Relaxed structures: Ti5Pt3

In Ti5Pt3, one Pt atom in 12 (12-fold site) was replaced by Co, Cu or Au. All runs used one cell of 32 atoms, in which the atoms and the lattice relaxed.

Ti5Pt3 (P-4m2), relaxed in r2SCAN+rVV10:
{"group": "P-4m2", "cell": {"a": 4.945, "c": 5.05}, "sites": [["Pt", "1d", 0, 0, 0.5], ["Pt", "2g", 0, 0.5, 0.7801], ["Ti", "1a", 0, 0, 0], ["Ti", "4k", 0.253, 0.5, 0.2653]]}

Ti5Pt3 (P-4m2), relaxed in HSE06:
{"group": "P-4m2", "cell": {"a": 4.944, "c": 5.065}, "sites": [["Pt", "1d", 0, 0, 0.5], ["Pt", "2g", 0, 0.5, 0.7829], ["Ti", "1a", 0, 0, 0], ["Ti", "4k", 0.253, 0.5, 0.268]]}

Co substituting for Pt (12-fold site) in Ti5Pt3 (P-4m2), 1 in 12, relaxed in r2SCAN:
{"group": "Imm2", "cell": {"a": 9.883, "b": 9.889, "c": 10.1}, "sites": [["Co", "2b", 0, 0.5, 0.1437], ["Pt", "2a", 0, 0, 0.1404], ["Pt", "2a", 0, 0, 0.6385], ["Pt", "2b", 0, 0.5, 0.6402], ["Pt", "4c", 0.2421, 0.5, 0.002], ["Pt", "4c", 0.2497, 0, 0], ["Pt", "8e", 0.2498, 0.2506, 0.8604], ["Ti", "4c", 0.2453, 0.5, 0.2495], ["Ti", "4c", 0.2495, 0, 0.2499], ["Ti", "4d", 0, 0.1262, 0.8831], ["Ti", "4d", 0, 0.1263, 0.3817], ["Ti", "4d", 0, 0.3743, 0.8849], ["Ti", "4d", 0, 0.3748, 0.3775], ["Ti", "8e", 0.1227, 0.2555, 0.1182], ["Ti", "8e", 0.1231, 0.25, 0.6164]]}

Co substituting for Pt (12-fold site) in Ti5Pt3 (P-4m2), 1 in 12, relaxed in PBEsol:
{"group": "Imm2", "cell": {"a": 9.8, "b": 9.81, "c": 10.048}, "sites": [["Co", "2b", 0, 0.5, 0.1416], ["Pt", "2a", 0, 0, 0.1386], ["Pt", "2a", 0, 0, 0.637], ["Pt", "2b", 0, 0.5, 0.6383], ["Pt", "4c", 0.2425, 0.5, 0.0019], ["Pt", "4c", 0.2497, 0, 0.9998], ["Pt", "8e", 0.2499, 0.2506, 0.8621], ["Ti", "4c", 0.2452, 0.5, 0.2492], ["Ti", "4c", 0.2493, 0, 0.2499], ["Ti", "4d", 0, 0.1262, 0.8819], ["Ti", "4d", 0, 0.1262, 0.381], ["Ti", "4d", 0, 0.3745, 0.8838], ["Ti", "4d", 0, 0.3749, 0.3772], ["Ti", "8e", 0.1226, 0.2554, 0.119], ["Ti", "8e", 0.1234, 0.25, 0.6176]]}

Co substituting for Pt (12-fold site) in Ti5Pt3 (P-4m2), 1 in 12, relaxed in r2SCAN+rVV10:
{"group": "Imm2", "cell": {"a": 9.851, "b": 9.857, "c": 10.072}, "sites": [["Co", "2b", 0, 0.5, 0.1432], ["Pt", "2a", 0, 0, 0.1401], ["Pt", "2a", 0, 0, 0.6383], ["Pt", "2b", 0, 0.5, 0.6399], ["Pt", "4c", 0.2424, 0.5, 0.002], ["Pt", "4c", 0.2497, 0, 0], ["Pt", "8e", 0.2498, 0.2506, 0.8606], ["Ti", "4c", 0.2453, 0.5, 0.2494], ["Ti", "4c", 0.2495, 0, 0.2499], ["Ti", "4d", 0, 0.1261, 0.883], ["Ti", "4d", 0, 0.1262, 0.3817], ["Ti", "4d", 0, 0.3744, 0.8848], ["Ti", "4d", 0, 0.3749, 0.3775], ["Ti", "8e", 0.1227, 0.2554, 0.1183], ["Ti", "8e", 0.1232, 0.25, 0.6165]]}

Co substituting for Pt (12-fold site) in Ti5Pt3 (P-4m2), 1 in 12, relaxed in HSE06:
{"group": "Imm2", "cell": {"a": 9.85, "b": 9.855, "c": 10.103}, "sites": [["Co", "2a", 0, 0, 0.3981], ["Pt", "2a", 0, 0, 0.8915], ["Pt", "2b", 0, 0.5, 0.3889], ["Pt", "2b", 0, 0.5, 0.8914], ["Pt", "4d", 0, 0.2423, 0.252], ["Pt", "4d", 0, 0.2506, 0.7502], ["Pt", "8e", 0.2494, 0.2496, 0.1091], ["Ti", "4c", 0.1246, 0, 0.6285], ["Ti", "4c", 0.1257, 0, 0.1362], ["Ti", "4c", 0.1261, 0.5, 0.6343], ["Ti", "4c", 0.1263, 0.5, 0.1326], ["Ti", "4d", 0, 0.2453, 0.4997], ["Ti", "4d", 0, 0.25, 0.9999], ["Ti", "8e", 0.2451, 0.1231, 0.3671], ["Ti", "8e", 0.2499, 0.3769, 0.3646]]}

Cu substituting for Pt (12-fold site) in Ti5Pt3 (P-4m2), 1 in 12, relaxed in r2SCAN:
{"group": "Imm2", "cell": {"a": 9.89, "b": 9.918, "c": 10.12}, "sites": [["Cu", "2a", 0, 0, 0.3848], ["Pt", "2a", 0, 0, 0.8914], ["Pt", "2b", 0, 0.5, 0.387], ["Pt", "2b", 0, 0.5, 0.8906], ["Pt", "4d", 0, 0.2422, 0.2529], ["Pt", "4d", 0, 0.2507, 0.7511], ["Pt", "8e", 0.2494, 0.2495, 0.6093], ["Ti", "4c", 0.1247, 0, 0.6333], ["Ti", "4c", 0.1261, 0.5, 0.6324], ["Ti", "4c", 0.1268, 0, 0.1326], ["Ti", "4c", 0.128, 0.5, 0.132], ["Ti", "4d", 0, 0.2499, 0.0012], ["Ti", "4d", 0, 0.2501, 0.5015], ["Ti", "8e", 0.2495, 0.3764, 0.3672], ["Ti", "8e", 0.2499, 0.3762, 0.8666]]}

Cu substituting for Pt (12-fold site) in Ti5Pt3 (P-4m2), 1 in 12, relaxed in PBEsol:
{"group": "Imm2", "cell": {"a": 9.81, "b": 9.833, "c": 10.067}, "sites": [["Cu", "2a", 0, 0, 0.3836], ["Pt", "2a", 0, 0, 0.8898], ["Pt", "2b", 0, 0.5, 0.3852], ["Pt", "2b", 0, 0.5, 0.8889], ["Pt", "4d", 0, 0.2426, 0.2526], ["Pt", "4d", 0, 0.2506, 0.751], ["Pt", "8e", 0.2493, 0.2495, 0.6111], ["Ti", "4c", 0.1243, 0, 0.6325], ["Ti", "4c", 0.126, 0.5, 0.6314], ["Ti", "4c", 0.1266, 0, 0.1318], ["Ti", "4c", 0.1278, 0.5, 0.1311], ["Ti", "4d", 0, 0.2499, 0.5014], ["Ti", "4d", 0, 0.25, 0.0011], ["Ti", "8e", 0.2494, 0.3761, 0.3681], ["Ti", "8e", 0.2498, 0.3763, 0.8675]]}

Cu substituting for Pt (12-fold site) in Ti5Pt3 (P-4m2), 1 in 12, relaxed in r2SCAN+rVV10:
{"group": "Imm2", "cell": {"a": 9.859, "b": 9.884, "c": 10.091}, "sites": [["Cu", "2a", 0, 0, 0.3846], ["Pt", "2a", 0, 0, 0.8911], ["Pt", "2b", 0, 0.5, 0.3868], ["Pt", "2b", 0, 0.5, 0.8903], ["Pt", "4d", 0, 0.2424, 0.2528], ["Pt", "4d", 0, 0.2507, 0.751], ["Pt", "8e", 0.2494, 0.2495, 0.6096], ["Ti", "4c", 0.1245, 0, 0.6331], ["Ti", "4c", 0.126, 0.5, 0.6323], ["Ti", "4c", 0.1267, 0, 0.1325], ["Ti", "4c", 0.1278, 0.5, 0.132], ["Ti", "4d", 0, 0.2499, 0.5014], ["Ti", "4d", 0, 0.2499, 0.0012], ["Ti", "8e", 0.2495, 0.3762, 0.3673], ["Ti", "8e", 0.25, 0.1238, 0.3667]]}

Cu substituting for Pt (12-fold site) in Ti5Pt3 (P-4m2), 1 in 12, relaxed in HSE06:
{"group": "Imm2", "cell": {"a": 9.867, "b": 9.886, "c": 10.124}, "sites": [["Cu", "2a", 0, 0, 0.386], ["Pt", "2a", 0, 0, 0.8923], ["Pt", "2b", 0, 0.5, 0.3883], ["Pt", "2b", 0, 0.5, 0.891], ["Pt", "4d", 0, 0.2424, 0.2525], ["Pt", "4d", 0, 0.2506, 0.7505], ["Pt", "8e", 0.2492, 0.2492, 0.608], ["Ti", "4c", 0.1257, 0, 0.6362], ["Ti", "4c", 0.1261, 0.5, 0.6337], ["Ti", "4c", 0.1268, 0, 0.1334], ["Ti", "4c", 0.1277, 0.5, 0.1335], ["Ti", "4d", 0, 0.2497, 0.001], ["Ti", "4d", 0, 0.2513, 0.501], ["Ti", "8e", 0.2492, 0.3756, 0.8654], ["Ti", "8e", 0.2496, 0.3764, 0.3663]]}

Au substituting for Pt (12-fold site) in Ti5Pt3 (P-4m2), 1 in 12, relaxed in r2SCAN:
{"group": "Imm2", "cell": {"a": 9.936, "b": 9.94, "c": 10.144}, "sites": [["Au", "2a", 0, 0, 0.3881], ["Pt", "2a", 0, 0, 0.8909], ["Pt", "2b", 0, 0.5, 0.3902], ["Pt", "2b", 0, 0.5, 0.8902], ["Pt", "4d", 0, 0.25, 0.7502], ["Pt", "4d", 0, 0.2512, 0.2499], ["Pt", "8e", 0.2493, 0.2495, 0.609], ["Ti", "4c", 0.1267, 0.5, 0.6324], ["Ti", "4c", 0.1269, 0, 0.6362], ["Ti", "4c", 0.1271, 0.5, 0.1331], ["Ti", "4c", 0.1274, 0, 0.1309], ["Ti", "4d", 0, 0.2495, 0.0004], ["Ti", "4d", 0, 0.2532, 0.5008], ["Ti", "8e", 0.2463, 0.3761, 0.8665], ["Ti", "8e", 0.2498, 0.3763, 0.3677]]}

Au substituting for Pt (12-fold site) in Ti5Pt3 (P-4m2), 1 in 12, relaxed in PBEsol:
{"group": "Imm2", "cell": {"a": 9.853, "b": 9.86, "c": 10.09}, "sites": [["Au", "2a", 0, 0, 0.3864], ["Pt", "2a", 0, 0, 0.8893], ["Pt", "2b", 0, 0.5, 0.3882], ["Pt", "2b", 0, 0.5, 0.8884], ["Pt", "4d", 0, 0.2501, 0.7503], ["Pt", "4d", 0, 0.2513, 0.2499], ["Pt", "8e", 0.2493, 0.2496, 0.6108], ["Ti", "4c", 0.1265, 0.5, 0.6315], ["Ti", "4c", 0.1265, 0, 0.6353], ["Ti", "4c", 0.127, 0.5, 0.132], ["Ti", "4c", 0.1273, 0, 0.13], ["Ti", "4d", 0, 0.2494, 0.0004], ["Ti", "4d", 0, 0.2529, 0.501], ["Ti", "8e", 0.2463, 0.3759, 0.8674], ["Ti", "8e", 0.2497, 0.3762, 0.3685]]}

Au substituting for Pt (12-fold site) in Ti5Pt3 (P-4m2), 1 in 12, relaxed in r2SCAN+rVV10:
{"group": "Imm2", "cell": {"a": 9.903, "b": 9.908, "c": 10.115}, "sites": [["Au", "2a", 0, 0, 0.3878], ["Pt", "2a", 0, 0, 0.8906], ["Pt", "2b", 0, 0.5, 0.3899], ["Pt", "2b", 0, 0.5, 0.8899], ["Pt", "4d", 0, 0.25, 0.7502], ["Pt", "4d", 0, 0.2512, 0.2499], ["Pt", "8e", 0.2494, 0.2495, 0.6093], ["Ti", "4c", 0.1266, 0.5, 0.6324], ["Ti", "4c", 0.1267, 0, 0.6361], ["Ti", "4c", 0.127, 0.5, 0.133], ["Ti", "4c", 0.1274, 0, 0.1308], ["Ti", "4d", 0, 0.2495, 0.0004], ["Ti", "4d", 0, 0.253, 0.5008], ["Ti", "8e", 0.2464, 0.376, 0.8666], ["Ti", "8e", 0.2498, 0.3762, 0.3677]]}

Au substituting for Pt (12-fold site) in Ti5Pt3 (P-4m2), 1 in 12, relaxed in HSE06:
{"group": "Imm2", "cell": {"a": 9.906, "b": 9.908, "c": 10.143}, "sites": [["Au", "2a", 0, 0, 0.3888], ["Pt", "2a", 0, 0, 0.8917], ["Pt", "2b", 0, 0.5, 0.3915], ["Pt", "2b", 0, 0.5, 0.891], ["Pt", "4d", 0, 0.2499, 0.75], ["Pt", "4d", 0, 0.2508, 0.2499], ["Pt", "8e", 0.2494, 0.2494, 0.6079], ["Ti", "4c", 0.1266, 0.5, 0.6338], ["Ti", "4c", 0.127, 0.5, 0.1345], ["Ti", "4c", 0.127, 0, 0.6376], ["Ti", "4c", 0.1273, 0, 0.132], ["Ti", "4d", 0, 0.2496, 0.0004], ["Ti", "4d", 0, 0.2536, 0.5007], ["Ti", "8e", 0.2464, 0.3759, 0.8653], ["Ti", "8e", 0.2498, 0.3762, 0.3666]]}
